Relaxed structures: amorphous B61N17H16Si6 at 2.294 g/cm³

A learned potential made each cell by melting and quenching, and DFT then relaxed it at 0 K.

A cell of the glass, at a fixed density (B69H18N19Si7), relaxed in r2SCAN+rVV10:
113
Lattice="9.6118 0 0 0 9.6118 0 0 0 9.6118" pbc="T T T"
H 9.597 4.117 0.098
B 6.169 8.629 0.147
B 9.044 7.777 0.198
N 2.742 2.397 0.408
H 0.69 8.169 0.388
B 7.978 9.042 0.433
B 5.02 0.448 0.518
B 3.673 3.657 0.521
N 2.761 7.494 0.646
B 8.458 6.2 0.672
B 9.032 4.614 0.999
B 5.611 7.156 1.021
B 7.279 4.883 1.059
H 5.4 2.759 1.174
Si 8.945 0.929 1.284
B 5.912 1.707 1.304
B 1.483 7.621 1.252
H 1.195 6.212 1.496
Si 3.837 6.396 1.537
N 3.538 4.583 1.635
B 6.983 6.452 1.643
B 2.075 2.006 1.716
B 8.149 7.722 1.656
B 5.342 8.646 1.658
N 1.064 0.907 1.82
B 7.518 2.058 2.036
H 0.821 3.092 2.054
B 7.97 3.684 2.085
B 0.188 5.713 2.059
B 5.034 0.487 2.304
B 0.128 3.967 2.436
N 1.167 8.104 2.666
B 1.444 9.595 2.838
H 4.012 0.508 2.868
N 2.771 2.506 2.893
B 3.289 3.884 2.912
B 7.288 5.193 2.871
B 9.303 7.667 2.969
B 6.233 1.512 3.053
N 3.26 6.695 3.178
B 7.912 8.657 3.171
B 6.313 9.343 3.309
B 7.752 0.807 3.377
B 8.778 5.983 3.547
B 2.139 7.393 3.602
B 8.454 4.121 3.688
B 0.483 4.961 3.745
H 5.763 2.332 3.784
N 2.214 0.353 3.99
B 2.623 1.744 4.078
Si 5.99 6.092 4.064
N 3.609 4.451 4.209
B 4.048 5.897 4.183
B 6.644 7.967 4.314
B 8.405 7.459 4.375
H 0.886 2.022 4.533
B 8.125 1.398 4.937
B 8.337 3.064 5.008
N 1.947 7.724 4.992
B 2.349 9.07 5.101
H 0.021 9.1 5.329
N 3.109 2.277 5.399
B 3.7 3.669 5.372
B 0.879 4.963 5.354
B 0.133 1.996 5.454
H 8.809 7.668 5.566
H 4.88 0.986 5.707
B 7.438 7.427 5.775
B 9.122 0.376 5.891
H 2.244 2.464 5.933
H 5.947 2.558 5.93
B 2.402 6.673 5.896
B 6.347 8.782 5.944
B 9.593 3.68 5.993
N 3.877 6.592 5.972
B 7.063 2.337 6.232
Si 6.926 5.487 6.185
B 7.412 0.485 6.342
B 3.869 1.221 6.277
N 1.445 5.751 6.409
N 3.055 9.455 6.353
B 7.967 3.892 6.472
N 4.185 4.147 6.635
Si 4.471 8.246 6.605
B 4.667 5.546 6.758
B 0.59 0.987 7.106
B 0.752 2.649 7.197
B 2.028 0.189 7.497
B 8.65 0.222 7.519
H 1.848 3.032 7.52
B 7.239 7.051 7.517
B 9.189 3.799 7.649
N 4.139 1.78 7.739
B 4.262 3.292 7.786
H 5.136 1.534 7.882
B 7.538 3.068 7.945
Si 0.574 5.474 7.938
B 5.955 5.922 7.852
B 7.38 1.363 7.993
B 9.072 1.972 8.268
N 4.268 7.948 8.282
B 8.531 8.416 8.377
B 8.796 6.786 8.485
B 5.504 7.285 8.787
N 2.494 9.609 8.833
Si 6.289 4.351 9.031
H 1.649 5.452 8.972
N 4.555 3.866 9.06
B 3.181 8.327 9.116
B 3.56 1.034 9.206
H 2.024 2.594 9.31
B 6.654 0.691 9.48
H 9.418 1.905 9.491

A cell of the glass, at a fixed density (B69H18N19Si7), relaxed in r2SCAN+rVV10:
113
Lattice="9.6118 0 0 0 9.6118 0 0 0 9.6118" pbc="T T T"
H 0.106 1.416 0.067
H 5.476 2.032 0.124
B 9.301 2.535 0.116
B 3.503 0.857 0.329
B 8.654 8.892 0.274
H 4.795 5.226 0.401
B 4.792 6.394 0.383
N 4.205 9.171 0.483
H 6.662 9.491 0.483
B 7.898 5.664 0.576
H 7.426 6.74 0.793
B 9.607 5.52 1.009
N 1.893 8.159 1.041
B 7.055 4.098 1.127
B 0.375 3.736 1.277
B 8.328 2.96 1.515
Si 3.652 3.376 1.49
B 2.95 8.981 1.5
H 6.02 1.434 1.593
H 2.811 5.939 1.574
N 4.88 7.088 1.587
B 4.989 8.491 1.639
B 2.825 1.597 1.675
N 8.876 8.795 1.789
B 8.51 4.689 1.942
H 0.502 6.33 1.923
B 1.657 3.093 2.188
Si 0.654 7.907 2.176
B 5.872 4.423 2.314
H 6.24 5.63 2.458
B 5.779 0.949 2.665
B 3.005 5.782 2.734
N 5.764 9.081 2.693
B 2.95 0.372 2.816
H 0.463 1.011 2.835
B 5.032 6.259 2.779
B 1.569 1.454 2.916
B 4.093 1.565 2.953
B 8.406 9.506 3.038
Si 7.762 1.832 3.131
B 2.61 4.172 3.122
B 4.3 4.636 3.219
B 8.373 5.391 3.475
H 8.177 6.573 3.554
B 5.684 3.65 3.765
N 1.1 7.989 3.836
B 5.422 2.048 3.881
H 0.028 5.281 3.881
B 5.819 8.366 3.93
B 1.757 2.851 4.039
N 5.412 7.001 3.998
B 2.765 1.32 4.159
Si 2.223 6.751 4.157
N 8.615 9.033 4.483
B 9.169 4.658 4.902
B 0.32 8.611 4.922
H 5.36 1.371 5.031
B 8.38 2.766 4.961
Si 7.204 4.458 5.003
B 5.113 4.611 5.038
B 0.501 3.236 5.235
Si 3.03 4.103 5.166
B 5.404 6.268 5.21
N 6.195 8.987 5.212
B 7.598 9.11 5.529
B 3.004 0.706 5.638
H 3.298 9.046 5.692
B 2.115 5.76 5.778
B 4.493 1.82 5.924
B 0.674 4.878 6.185
B 4.518 3.551 6.263
H 8.511 6.759 6.262
N 0.801 8.73 6.338
B 9.101 2.221 6.439
B 8.677 5.598 6.392
B 5.585 8.409 6.391
H 9.394 1.101 6.535
N 5.491 6.976 6.456
B 7.41 2.873 6.556
H 2.726 6.569 6.555
B 2.225 9.128 6.771
B 5.756 2.456 7.001
B 0.773 3.309 7.036
N 7.924 9.016 6.979
B 2.933 1.45 7.054
B 7.531 4.529 7.181
B 9.324 8.777 7.379
B 4.821 1.082 7.507
B 3.405 4.262 7.535
B 2.513 5.643 7.516
B 9.42 4.748 7.725
B 5.498 6.337 7.746
N 5.376 9.245 7.657
B 5.052 3.913 7.88
B 2.26 2.97 7.964
B 8.577 3.182 8
N 6.2 4.973 7.997
N 2.827 8.558 7.968
B 6.938 9.194 8.038
B 3.438 1.687 8.561
N 1.776 6.202 8.616
B 4.29 8.465 8.605
B 5.037 2.334 8.692
B 0.673 3.602 8.838
N 4.827 7.054 8.754
N 0.022 8.56 8.796
B 3.68 3.399 8.996
Si 1.615 7.863 8.979
B 7.164 4.661 9.12
B 0.708 5.386 9.166
H 7.05 1.906 9.301
N 7.34 9.22 9.395
B 7.582 2.903 9.547

A cell of the glass, at a fixed density (B69H18N19Si7), relaxed in r2SCAN+rVV10:
113
Lattice="9.6118 0 0 0 9.6118 0 0 0 9.6118" pbc="T T T"
B 7.377 8.908 0.037
B 4.678 7.704 0.06
B 7.365 2.278 0.161
B 4.65 3.93 0.188
B 8.151 0.729 0.262
B 1.742 3.114 0.258
B 7.632 7.215 0.266
B 2.545 5.865 0.398
H 0.761 7.607 0.419
B 1.432 0.251 0.518
H 4.989 0.521 0.755
B 5.622 5.199 0.765
B 6.185 8.033 0.815
H 5.012 2.82 0.864
Si 0.614 5.769 0.905
B 8.428 3.466 1.014
B 2.318 1.647 1.119
B 3.902 5.086 1.243
B 3.66 6.888 1.207
B 9.369 0.444 1.363
H 3.466 1.602 1.432
B 0.577 3.713 1.458
B 8.52 6.465 1.604
B 8.1 1.731 1.76
Si 7.269 4.872 1.816
B 1.293 0.657 2.164
H 0.996 4.744 2.178
H 3.383 7.418 2.249
H 7.139 1.481 2.43
B 1.315 2.476 2.472
B 9.201 2.957 2.537
B 4.019 4.688 2.847
Si 6.186 8.024 2.813
B 9.469 1.319 2.93
H 1.848 9.489 2.86
H 4.241 9.301 3.12
B 8.368 6.743 3.264
H 5.532 6.767 3.265
B 6.501 3.908 3.444
N 5.114 4.062 3.4
N 5.19 9.308 3.487
N 2.046 3.17 3.555
N 7.703 8.044 3.699
Si 2.28 4.898 3.915
H 2.057 8.596 4.088
Si 8.712 3.942 4.187
N 9.296 0.859 4.331
N 8.701 5.718 4.306
N 7.173 3.182 4.538
B 2.699 2.405 4.574
B 5.381 0.258 4.734
B 4.489 4.153 4.728
Si 8.4 9.118 4.824
H 3.29 7.826 4.859
N 2.444 8.382 5.015
N 3.909 2.872 5.116
N 2.023 1.306 5.207
B 0.595 1.604 5.209
N 6.751 0.655 5.269
B 6.681 2.209 5.479
N 0.195 3.138 5.566
B 1.468 5.71 5.632
B 9.229 6.301 5.553
N 9.548 7.824 5.627
B 2.81 0.168 5.718
N 4.353 0.514 5.743
B 5.162 5.196 5.81
B 1.445 7.486 5.797
H 6.674 0.337 6.235
B 4.411 2.048 6.179
B 5.087 6.695 6.164
H 9.082 3.014 6.285
B 1.234 4.069 6.374
H 0.453 1.22 6.635
N 5.891 2.586 6.673
B 8.93 8.604 6.803
B 5.993 4.167 6.905
B 0.425 5.505 6.931
N 4.739 7.798 6.893
B 8.357 5.75 7.119
B 4.421 9.225 7.051
B 1.851 6.485 7.156
B 9.345 0.549 7.334
H 7.641 8.309 7.264
N 2.834 9.432 7.306
H 8.051 1.18 7.432
B 4.566 5.2 7.424
Si 2.952 3.828 7.549
N 3.72 2.16 7.558
H 6.326 0.095 7.818
B 1.938 8.231 7.792
B 7.45 4.559 7.909
B 2.704 1.161 7.965
B 5.219 1.89 8.048
N 5.365 0.32 8.086
B 9.263 4.601 8.1
B 4.568 6.902 8.099
B 3.002 5.836 8.248
B 0.258 8.756 8.2
B 7.466 6.364 8.366
B 8.295 7.978 8.384
B 8.517 1.708 8.494
B 5.849 4.743 8.668
B 8.382 3.343 8.834
B 0.136 0.714 9.047
B 1.651 1.601 9.134
B 3.069 7.345 9.207
B 6.001 6.507 9.293
B 5.784 2.682 9.434
B 0.232 3.915 9.513
B 1.511 8.349 9.456
B 2.993 4.235 9.601
B 5.375 9.33 9.569

A cell of the glass, at a fixed density (B70H18N20Si7), relaxed in r2SCAN+rVV10:
115
Lattice="9.6762 0 0 0 9.6762 0 0 0 9.6762" pbc="T T T"
B 7.54 4.518 0.017
B 2.141 2.228 0.08
B 5.313 2.87 0.235
B 1.289 7.397 0.246
B 8.709 0.796 0.421
B 6.905 0.445 0.459
B 8.479 5.854 0.492
B 3.82 4.799 0.642
B 8.066 8.842 0.626
B 3.757 2.665 0.728
H 4.004 0.192 0.83
N 3.711 8.889 0.765
B 5.061 5.923 0.862
B 6.747 3.422 1.144
N 1.147 8.477 1.19
B 7.531 1.824 1.331
B 0.969 2.747 1.266
B 6.559 5.303 1.392
Si 4.947 7.732 1.388
B 6.587 8.809 1.619
B 9.566 9.116 1.605
B 9.51 1.53 1.719
B 2.555 2.253 1.948
B 2.432 8.52 1.994
B 6.276 0.739 2.137
B 3.634 3.785 2.09
B 0.495 4.184 2.091
B 9.228 5.407 2.085
B 7.962 6.428 2.134
B 8.118 8.106 2.139
H 5.127 1.048 2.228
H 2.794 7.389 2.295
B 2.007 3.764 2.463
B 6.091 4.056 2.687
B 7.442 2.924 2.774
B 1.886 1.055 3.096
N 4.727 3.81 3.084
B 6.729 5.704 3.141
B 0.041 0.769 3.192
B 8.911 3.888 3.245
N 2.466 9.419 3.207
B 7.111 9.179 3.32
B 8.665 1.974 3.431
B 9.069 8.79 3.421
B 8.37 5.562 3.555
H 5.929 6.39 3.649
B 6.927 1.431 3.737
H 4.232 7.111 3.749
B 2.134 2.613 3.866
B 0.914 3.859 3.855
H 1.868 5.636 3.908
B 7.3 4.269 3.984
H 6.383 8.557 4.036
B 8.325 0.44 4.247
N 0.361 7.946 4.171
B 0.626 1.985 4.411
Si 1.852 8.663 4.635
Si 4.272 3.937 4.7
N 1.314 5.228 4.677
Si 9.568 6.416 4.764
N 3.068 2.784 4.978
B 4.107 6.913 4.999
B 5.935 1.649 5.225
N 3.748 5.408 5.323
H 8.423 0.373 5.427
H 6.755 6.97 5.476
H 5.136 7.295 5.485
N 2.993 7.766 5.526
H 5.729 9.327 5.46
B 6.743 3.963 5.552
N 5.549 3.046 5.811
B 2.365 5.405 5.838
N 5.601 0.494 6.038
N 1.82 9.64 6.066
B 2.61 2.558 6.312
H 9.558 3.951 6.308
Si 0.988 1.451 6.358
B 7.158 6.623 6.524
B 2.876 8.78 6.548
B 8.944 6.47 6.565
B 7.25 4.865 6.825
H 7.997 8.934 6.872
B 9.053 4.728 7.062
N 1.916 5.676 7.148
B 4.809 3.083 7.214
H 4.855 5.911 7.203
B 8.078 7.817 7.273
N 3.44 2.987 7.406
B 0.498 5.86 7.607
B 5.983 5.861 7.562
Si 5.259 9.629 7.648
H 0.698 8.389 7.734
N 3.704 8.993 7.813
N 7.932 2.421 7.922
B 9.634 7.48 7.859
B 8.033 3.884 8.064
B 6.727 7.266 8.181
H 5.886 8.169 8.238
B 6.683 2.026 8.324
Si 9.477 1.687 8.408
N 5.663 3.16 8.419
B 6.466 4.45 8.354
B 2.636 5.93 8.4
B 2.768 3.41 8.718
N 6.181 0.745 8.823
B 9.535 4.629 8.876
B 8.274 7.443 9.017
N 3.086 4.805 9.114
B 3.309 8.376 9.084
B 0.839 3.235 9.208
B 0.083 6.468 9.241
N 2.54 7.194 9.17
H 8.614 8.659 9.184
H 2.079 1.097 9.337
B 6.21 5.895 9.305

A cell of the glass, at a fixed density (B69H18N19Si7), relaxed in r2SCAN+rVV10:
113
Lattice="9.6118 0 0 0 9.6118 0 0 0 9.6118" pbc="T T T"
N 3.867 6.203 0.073
Si 5.616 6.547 0.109
H 4.578 4.051 0.471
B 3.06 1.611 0.717
B 1.208 6.967 0.831
B 9.538 0.458 0.864
B 5.464 0.693 0.908
B 7.385 2.37 1.019
H 3.256 8.714 0.994
B 7.74 0.642 1.133
B 0.528 2.136 1.111
B 8.811 3.268 1.099
B 2.933 6.389 1.236
B 1.715 5.21 1.336
N 4.249 1.176 1.405
Si 7.864 6.255 1.353
H 6.367 2.738 1.504
B 0.707 8.744 1.591
B 2.552 8.076 1.713
N 6.486 0.081 1.793
B 1.983 2.115 1.894
B 0.213 5.835 1.934
B 8.718 1.758 2.009
B 9.311 7.432 1.955
B 8.616 4.574 2.074
H 2.456 3.066 2.587
B 2.88 5.33 2.623
Si 5.655 6.679 2.557
B 3.865 0.732 2.673
B 3.608 6.901 2.714
H 5.492 3.864 2.93
H 3.631 4.449 2.871
B 1.698 9.138 2.918
N 2.373 0.933 2.991
B 1.233 5.2 3.064
B 6.154 9.506 3.2
B 0.032 8.485 3.265
N 4.735 0.052 3.521
B 2.179 2.223 3.628
B 7.903 4.564 3.608
B 0.172 6.619 3.649
B 8.693 1.49 3.67
H 0.975 4.197 3.671
B 2.809 8.017 3.667
B 6.161 4.247 3.838
B 6.766 5.901 3.975
B 2.219 6.382 3.973
B 8.463 9.367 4.146
H 7.419 2.04 4.167
B 1.293 7.975 4.261
N 6.993 9.108 4.301
B 4.088 8.715 4.373
B 7.385 3.224 4.602
B 8.428 5.913 4.64
B 2.16 3.159 5.042
H 2.582 5.929 4.997
B 5.544 5.364 5.116
H 4.429 5.748 5.075
B 9.251 0.874 5.159
B 8.737 4.22 5.207
B 0.039 8.813 5.303
B 5.877 3.688 5.493
B 0.754 4.042 5.608
B 6.884 6.426 5.627
N 4.589 8.496 5.7
Si 6.408 8.355 5.782
B 1.756 8.717 5.823
B 4.539 2.801 5.933
N 2.448 0.37 6.043
H 5.716 1.203 6.02
Si 1.233 1.6 6.031
N 4.742 1.444 6.145
N 3.186 3.37 6.066
H 9.17 8.041 6.09
B 7.474 3.6 6.319
B 3.894 0.299 6.381
B 8.04 5.358 6.381
H 2.072 6.721 6.481
B 6.327 4.964 6.622
B 8.79 1.292 6.715
N 1.338 4.785 6.745
N 2.306 7.67 6.785
B 3.904 7.835 6.918
B 2.548 4.098 7.165
N 6.599 9.266 7.242
H 4.404 6.793 7.28
B 7.98 2.472 7.578
B 7.748 0.476 7.689
B 0.287 2.041 7.742
N 8.588 5.777 7.714
H 0.549 9.026 7.77
N 4.083 9.095 7.864
B 9.492 0.35 8.132
Si 0.58 5.497 8.119
B 5.472 9.59 8.108
B 5.584 5.038 8.159
B 1.793 8.025 8.207
N 2.81 4.184 8.603
B 2.801 9.381 8.595
Si 7.482 5.207 8.897
H 3.487 6.69 8.872
N 1.169 6.951 8.925
N 5.745 0.927 9.12
B 7.149 1.399 9.144
B 4.171 4.69 9.119
N 2.434 1.038 9.173
B 0.961 1.403 9.195
B 0.232 3.163 9.231
B 7.933 3.192 9.187
H 5.881 7.908 9.228
H 7.958 8.401 9.279
B 8.286 9.547 9.289
B 1.701 4.236 9.536
